Relaxed crystal structures

Mn13Al4Sb2Si2O28 (C2/m), relaxed in r2SCAN+U:
{"group": "C2/m", "cell": {"a": 5.576, "b": 22.897, "c": 9.106, "beta": 100.77}, "sites": [["Mn", "2a", 0, 0, 0], ["Mn", "4g", 0, 0.2873, 0], ["Mn", "4g", 0, 0.4273, 0], ["Mn", "8j", 0.2166, 0.1455, 0.6435], ["Mn", "8j", 0.2229, 0.4297, 0.6515], ["Al", "8j", 0.2366, 0.2849, 0.6814], ["Sb", "4g", 0, 0.1411, 0], ["Si", "4i", 0.2361, 0, 0.6894], ["O", "4i", 0.0589, 0, 0.3522], ["O", "4i", 0.3129, 0, 0.8717], ["O", "8j", 0.0826, 0.2748, 0.3533], ["O", "8j", 0.1537, 0.4413, 0.3791], ["O", "8j", 0.1692, 0.1516, 0.3997], ["O", "8j", 0.1883, 0.2072, 0.1184], ["O", "8j", 0.1936, 0.0778, 0.1151], ["O", "8j", 0.2381, 0.3547, 0.1206]]}

Mn13Ga4Ge2Sb2O28 (C2/m), relaxed in r2SCAN+U:
{"group": "C2/m", "cell": {"a": 5.662, "b": 23.26, "c": 9.192, "beta": 101.17}, "sites": [["Mn", "2a", 0, 0, 0], ["Mn", "4g", 0, 0.2876, 0], ["Mn", "4g", 0, 0.4262, 0], ["Mn", "8j", 0.2133, 0.1447, 0.6461], ["Mn", "8j", 0.2207, 0.4283, 0.6539], ["Ga", "8j", 0.2339, 0.2855, 0.6778], ["Sb", "4g", 0, 0.1413, 0], ["Ge", "4i", 0.231, 0, 0.687], ["O", "4i", 0.0819, 0, 0.3584], ["O", "4i", 0.3076, 0, 0.8818], ["O", "8j", 0.0956, 0.2783, 0.3594], ["O", "8j", 0.1493, 0.4379, 0.3817], ["O", "8j", 0.162, 0.1496, 0.4012], ["O", "8j", 0.1881, 0.2077, 0.1139], ["O", "8j", 0.1936, 0.0788, 0.1144], ["O", "8j", 0.2403, 0.355, 0.1189]]}

Bi2Mn13Al4Ge2O28 (C2/m), relaxed in r2SCAN+U:
{"group": "C2/m", "cell": {"a": 5.643, "b": 23.316, "c": 9.138, "beta": 100.95}, "sites": [["Mn", "2a", 0, 0, 0], ["Mn", "4g", 0, 0.2866, 0], ["Mn", "4g", 0, 0.4281, 0], ["Mn", "8j", 0.2169, 0.1475, 0.6414], ["Mn", "8j", 0.2205, 0.4274, 0.6493], ["Al", "8j", 0.2329, 0.2836, 0.6779], ["Bi", "4g", 0, 0.141, 0], ["Ge", "4i", 0.2288, 0, 0.6816], ["O", "4i", 0.0849, 0, 0.3622], ["O", "4i", 0.3065, 0, 0.8772], ["O", "8j", 0.0853, 0.2745, 0.3593], ["O", "8j", 0.1539, 0.437, 0.3868], ["O", "8j", 0.1655, 0.1532, 0.396], ["O", "8j", 0.1982, 0.2112, 0.1217], ["O", "8j", 0.2039, 0.0743, 0.1188], ["O", "8j", 0.2221, 0.3548, 0.1242]]}

Mn13Al4Ge2Sb2O28 (C2/m), relaxed in r2SCAN+U:
{"group": "C2/m", "cell": {"a": 5.597, "b": 23.137, "c": 9.143, "beta": 100.83}, "sites": [["Mn", "2a", 0, 0, 0], ["Mn", "4g", 0, 0.2873, 0], ["Mn", "4g", 0, 0.4264, 0], ["Mn", "8j", 0.2152, 0.1477, 0.6437], ["Mn", "8j", 0.2216, 0.4265, 0.6519], ["Al", "8j", 0.2379, 0.2844, 0.6838], ["Sb", "4g", 0, 0.1414, 0], ["Ge", "4i", 0.2294, 0, 0.6845], ["O", "4i", 0.0865, 0, 0.3591], ["O", "4i", 0.3085, 0, 0.88], ["O", "8j", 0.0805, 0.2744, 0.3508], ["O", "8j", 0.1529, 0.4368, 0.3839], ["O", "8j", 0.1677, 0.1535, 0.3992], ["O", "8j", 0.188, 0.2073, 0.1171], ["O", "8j", 0.1934, 0.0789, 0.1152], ["O", "8j", 0.2386, 0.3544, 0.1201]]}

Bi2Mn13Al4Si2O28 (C2/m), relaxed in r2SCAN+U:
{"group": "C2/m", "cell": {"a": 5.622, "b": 23.088, "c": 9.096, "beta": 100.87}, "sites": [["Mn", "2a", 0, 0, 0], ["Mn", "4g", 0, 0.2867, 0], ["Mn", "4g", 0, 0.429, 0], ["Mn", "8j", 0.218, 0.1453, 0.6412], ["Mn", "8j", 0.222, 0.4306, 0.6486], ["Al", "8j", 0.2313, 0.2841, 0.6751], ["Bi", "4g", 0, 0.1408, 0], ["Si", "4i", 0.2354, 0, 0.6866], ["O", "4i", 0.0574, 0, 0.3547], ["O", "4i", 0.3115, 0, 0.8689], ["O", "8j", 0.0878, 0.2749, 0.3618], ["O", "8j", 0.1549, 0.4417, 0.3824], ["O", "8j", 0.1674, 0.1513, 0.3967], ["O", "8j", 0.1985, 0.2111, 0.1232], ["O", "8j", 0.2039, 0.0733, 0.1187], ["O", "8j", 0.2214, 0.3552, 0.1247]]}

Bi2Mn13Ga4Si2O28 (C2/m), relaxed in r2SCAN+U:
{"group": "C2/m", "cell": {"a": 5.684, "b": 23.24, "c": 9.124, "beta": 101.17}, "sites": [["Mn", "2a", 0, 0, 0], ["Mn", "4g", 0, 0.2871, 0], ["Mn", "4g", 0, 0.4289, 0], ["Mn", "8j", 0.2165, 0.1423, 0.6435], ["Mn", "8j", 0.2211, 0.4324, 0.6504], ["Ga", "8j", 0.2276, 0.2852, 0.6687], ["Bi", "4g", 0, 0.1407, 0], ["Si", "4i", 0.237, 0, 0.6881], ["O", "4i", 0.0533, 0, 0.3542], ["O", "4i", 0.3118, 0, 0.8701], ["O", "8j", 0.103, 0.279, 0.3704], ["O", "8j", 0.1522, 0.4426, 0.381], ["O", "8j", 0.161, 0.1474, 0.3979], ["O", "8j", 0.1983, 0.2116, 0.1202], ["O", "8j", 0.2039, 0.0731, 0.1177], ["O", "8j", 0.2223, 0.3558, 0.1233]]}
